Relaxed structures: Rh(111) on LaOBr(001) (matlockite structure)

The metal film is strained to fit the substrate, and the learned potential PET-MAD placed it. DFT then relaxed the substrate's upper half and the film's two nearest planes, with the rest of the film rigid.

The substrate's slab alone (24 Br, 24 La and 24 O atoms), relaxed in r2SCAN+rVV10:
72
Lattice="4.1434 8.2869 0 -8.2869 8.2869 0 0 0 33.0409" pbc="T T F"
Br -2.073 4.141 5.5
Br 2.07 4.141 5.5
Br -6.217 8.285 5.5
Br -2.073 8.285 5.5
Br 2.07 8.285 5.5
Br -2.073 12.428 5.5
La -0.002 2.07 7.087
La -4.145 6.213 7.087
La -0.002 6.213 7.087
La -4.145 10.357 7.087
La -0.002 10.357 7.087
La -4.145 14.5 7.087
O -0.002 4.142 8.278
O -2.074 6.213 8.278
O 2.07 6.213 8.278
O -4.146 8.285 8.278
O -0.002 8.285 8.278
O 4.141 8.285 8.278
O -6.217 10.357 8.278
O -2.074 10.357 8.278
O 2.07 10.357 8.278
O -4.146 12.429 8.278
O -0.002 12.429 8.278
O -2.074 14.5 8.278
La -2.074 4.142 9.472
La 2.07 4.142 9.472
La -6.217 8.285 9.472
La -2.074 8.285 9.472
La 2.07 8.285 9.472
La -2.074 12.429 9.472
Br 0 2.072 10.97
Br -4.143 6.215 10.97
Br 0 6.215 10.97
Br -4.143 10.359 10.97
Br 0 10.359 10.97
Br -4.143 14.502 10.97
Br -2.072 4.143 13.006
Br 2.072 4.143 13.006
Br -6.215 8.287 13.006
Br -2.072 8.287 13.006
Br 2.072 8.287 13.006
Br -2.072 12.43 13.006
La -0.002 2.07 14.503
La -4.145 6.213 14.503
La -0.002 6.213 14.503
La -4.145 10.357 14.503
La -0.002 10.357 14.503
La -4.145 14.5 14.503
O -0.002 4.141 15.696
O -2.074 6.213 15.696
O 2.069 6.213 15.696
O -4.146 8.285 15.696
O -0.002 8.285 15.696
O 4.141 8.285 15.696
O -6.218 10.357 15.696
O -2.074 10.357 15.696
O 2.069 10.357 15.696
O -4.146 12.428 15.696
O -0.002 12.428 15.696
O -2.074 14.5 15.696
La -2.074 4.141 16.887
La 2.069 4.141 16.887
La -6.218 8.285 16.887
La -2.074 8.285 16.887
La 2.069 8.285 16.887
La -2.074 12.428 16.887
Br -0.002 2.07 18.474
Br -4.146 6.213 18.474
Br -0.002 6.213 18.474
Br -4.146 10.356 18.474
Br -0.002 10.356 18.474
Br -4.146 14.5 18.474

The strained film alone (68 Rh atoms), relaxed in r2SCAN+rVV10:
68
Lattice="4.1434 8.2869 0 -8.2869 8.2869 0 0 0 33.0409" pbc="T T F"
Rh -0.851 2.381 20.748
Rh 0.855 4.331 20.748
Rh -1.826 4.819 20.748
Rh -4.507 5.306 20.748
Rh 2.561 6.281 20.748
Rh -0.12 6.769 20.748
Rh -2.801 7.256 20.748
Rh -5.482 7.743 20.748
Rh -8.163 8.231 20.748
Rh 1.586 8.718 20.748
Rh -1.095 9.206 20.748
Rh -3.776 9.693 20.748
Rh -6.457 10.181 20.748
Rh 0.611 11.156 20.748
Rh -2.07 11.643 20.748
Rh -4.751 12.131 20.748
Rh -3.045 14.081 20.748
Rh 0.61 2.826 22.925
Rh -2.071 3.313 22.925
Rh 2.317 4.775 22.925
Rh -0.365 5.263 22.925
Rh -3.046 5.75 22.925
Rh -5.727 6.238 22.925
Rh 1.342 7.213 22.925
Rh -1.339 7.7 22.925
Rh -4.021 8.188 22.925
Rh -6.702 8.675 22.925
Rh 3.048 9.163 22.925
Rh 0.367 9.65 22.925
Rh -2.314 10.138 22.925
Rh -4.995 10.625 22.925
Rh -0.608 12.087 22.925
Rh -3.289 12.575 22.925
Rh -4.264 15.012 22.925
Rh 0.368 1.323 25.096
Rh -0.607 3.76 25.096
Rh -3.288 4.248 25.096
Rh 1.099 5.71 25.096
Rh -1.582 6.198 25.096
Rh -4.263 6.685 25.096
Rh -6.944 7.173 25.096
Rh 2.805 7.66 25.096
Rh 0.124 8.148 25.096
Rh -2.557 8.635 25.096
Rh -5.238 9.123 25.096
Rh 1.83 10.097 25.096
Rh -0.851 10.585 25.096
Rh -3.532 11.072 25.096
Rh -6.213 11.56 25.096
Rh -1.826 13.022 25.096
Rh -4.507 13.51 25.096
Rh -0.851 2.298 27.283
Rh 0.856 4.248 27.283
Rh -1.825 4.735 27.283
Rh -4.507 5.223 27.283
Rh 2.562 6.198 27.283
Rh -0.119 6.685 27.283
Rh -2.8 7.173 27.283
Rh -5.482 7.66 27.283
Rh 1.587 8.635 27.283
Rh -1.094 9.123 27.283
Rh -3.775 9.61 27.283
Rh -6.456 10.097 27.283
Rh 0.612 11.072 27.283
Rh -2.069 11.56 27.283
Rh -4.75 12.047 27.283
Rh -3.044 13.997 27.283
Rh -4.019 16.434 27.283
